Relaxed structures: Fm-3m SrF2(110) on P42/mnm SnO2(100)

2 cells of SrF2(110) on 3 of SnO2(100), with [001] along [01-1]; the film is strained by +0.8% and −3.9% in the plane and +1.5% along its normal. The learned potential PET-MAD placed the film on the substrate, for up to three pairs of terminations. DFT then relaxed up to 6 Å on each side of the interface, with the rest of the substrate held and the rest of the film rigid, and the same atoms of each slab alone.

The strained slab of Fm-3m SrF2(110) alone (36 F and 18 Sr atoms), relaxed in r2SCAN+rVV10:
54
Lattice="3.2048 4.7519 0 -6.4097 4.7519 0 0 0 30.24" pbc="T T F"
F -0.937 0.873 6.841
F 0.675 3.099 6.845
F -4.142 3.249 6.841
F -2.53 5.475 6.845
Sr -1.734 3.174 6.981
Sr -4.939 5.55 6.981
Sr 1.47 4.362 8.84
Sr -1.735 6.738 8.84
F -2.501 1.99 8.928
F -5.706 4.366 8.928
F -0.967 4.36 8.929
F -4.172 6.736 8.929
F -0.975 0.794 10.965
F -4.18 3.17 10.965
Sr -1.736 3.174 10.995
F 0.71 3.18 10.966
Sr -4.94 5.55 10.995
F -2.495 5.556 10.966
F -2.499 1.989 13.047
F -5.704 4.365 13.047
F -0.971 4.359 13.047
Sr 1.47 4.361 13.047
F -4.176 6.735 13.047
Sr -1.735 6.737 13.047
F -0.972 0.795 15.12
F -4.176 3.171 15.12
Sr -1.735 3.173 15.12
F 0.705 3.177 15.12
Sr -4.94 5.549 15.12
F -2.499 5.553 15.12
F -2.499 1.989 17.192
F -5.704 4.365 17.192
F -0.971 4.359 17.193
Sr 1.47 4.361 17.192
F -4.176 6.735 17.193
Sr -1.735 6.737 17.192
Sr -1.736 3.174 19.244
Sr -4.941 5.55 19.244
F -0.975 0.793 19.277
F -4.18 3.169 19.277
F 0.71 3.18 19.275
F -2.495 5.556 19.275
F -2.501 1.989 21.312
F -5.706 4.365 21.312
F -0.968 4.358 21.309
F -4.173 6.734 21.309
Sr 1.469 4.361 21.397
Sr -1.735 6.737 21.397
Sr -1.735 3.173 23.261
Sr -4.939 5.549 23.261
F -0.937 0.873 23.399
F 0.675 3.099 23.393
F -4.142 3.249 23.399
F -2.53 5.475 23.393
